Relaxed point defects in Ba3SrSi8O8N8 (P1)

Each is one defect in a periodic cell, named by the atoms that it adds and removes. Nearby atoms may have rearranged, and its site needn't be the most stable one. Unless it was free, the lattice is the bulk crystal's, which may come from another functional.

One interstitial Li atom (Ba12LiN32O32Si32Sr4, charge +1), loosely relaxed in r2SCAN:
113
Lattice="-0.0006 -11.0043 -0.0095 9.6098 5.4976 0.0675 0.0982 0.2564 14.3221" pbc="T T T"
Ba 0.055 -5.562 0.031
Ba 4.772 -5.524 0.068
O 0.215 -8.066 0.84
O 4.919 -8.048 0.823
O 7.188 -4.603 0.905
O 7.308 0.844 0.941
O 2.448 -4.582 0.965
O 4.404 -2.26 0.972
O 2.438 0.563 1.048
O 0.593 -2.226 1.074
Li 2.444 -1.387 1.499
Si 4.669 -8.228 2.408
Si 2.235 -4.337 2.544
Si 7.04 -4.308 2.484
Si 4.565 -2.658 2.535
Si 9.488 -2.725 2.479
Si 7.105 1.174 2.507
Si 2.246 1.104 2.569
Si 9.563 2.861 2.579
N 2.976 -8.345 2.76
N 7.788 -2.781 2.809
N 7.839 2.743 2.764
N 0.569 -9.738 2.94
N 0.548 -4.223 2.902
N 5.34 -4.189 2.853
N 5.403 1.271 2.909
N 2.923 -2.819 3.063
N 0.567 -6.976 3.419
N 5.377 -6.967 3.395
N 2.979 -5.592 3.472
N 7.768 -5.532 3.486
N 5.373 -1.468 3.505
N 7.782 -0.046 3.54
N 2.979 -0.085 3.613
N 0.541 -1.474 3.688
Si 2.262 -7.138 3.792
Si 7.074 3.909 3.804
Si 4.654 -5.438 3.878
Si 7.072 -1.605 3.857
Si 9.412 -5.408 4.036
Si 9.455 0.047 3.969
Si 4.686 0.077 3.965
Si 2.233 -1.599 4.077
O 2.489 -7.532 5.337
O 7.291 -1.998 5.405
O 7.285 3.516 5.356
O 0.077 -5.214 5.48
O 4.894 -5.182 5.452
O 4.924 0.363 5.532
O 9.572 -5.075 5.603
O 2.472 -1.931 5.619
Ba 4.887 -8.071 6.404
Ba 0.081 -8.05 6.415
Ba 4.888 -2.646 6.506
Ba 9.651 2.836 6.563
Ba 2.488 -5.454 7.133
Ba 7.311 -5.442 7.186
Ba 7.252 0.045 7.192
Ba 2.485 0.123 7.261
O 2.529 -8.325 8.072
O 7.306 -2.896 8.134
O 7.338 2.583 8.14
O 4.891 -5.983 8.202
O 0.079 -5.928 8.205
O 2.534 -2.996 8.188
O 0.102 -0.562 8.2
O 4.876 -0.537 8.234
Si 2.245 -8.082 9.64
Si 4.653 -6.401 9.739
Si 2.249 -2.644 9.726
Si 7.049 -2.609 9.698
Si 7.051 2.887 9.697
Si 4.645 -0.928 9.778
Si 9.457 -0.884 9.799
Si 9.465 4.566 9.813
N 0.547 -7.964 9.961
N 5.354 3.027 10.015
N 2.949 -6.543 10.094
N 0.558 -2.487 10.08
N 5.36 -2.486 10.073
N 2.945 -1.079 10.126
N 7.75 -1.059 10.127
N 7.756 4.435 10.125
N 2.926 1.694 10.709
N 0.541 -5.23 10.844
N 5.359 -5.234 10.816
N 7.747 -3.805 10.785
N 0.545 0.281 10.78
N 5.343 0.28 10.814
N 7.729 1.703 10.818
N 2.94 -3.809 10.859
Si 4.666 -3.671 11.125
Si 9.466 -3.649 11.082
Si 4.628 1.853 11.055
Si 2.24 -5.397 11.2
Si 7.048 -5.381 11.172
Si 2.233 0.137 11.158
Si 7.032 0.128 11.181
Si 9.438 1.839 11.188
O 9.694 -3.193 12.615
O 4.829 2.306 12.589
O 2.487 -5.79 12.75
O 7.302 -5.729 12.732
O 4.932 -3.237 12.662
O 2.474 -0.176 12.725
O 7.277 -0.235 12.739
O 9.619 2.284 12.737
Sr 2.493 -2.675 13.383
Sr 7.323 -2.666 13.382
Sr 7.162 2.841 13.45
Sr 2.45 -8.239 13.548
Ba 9.619 -5.255 14.308
Ba 5.03 0.288 14.298
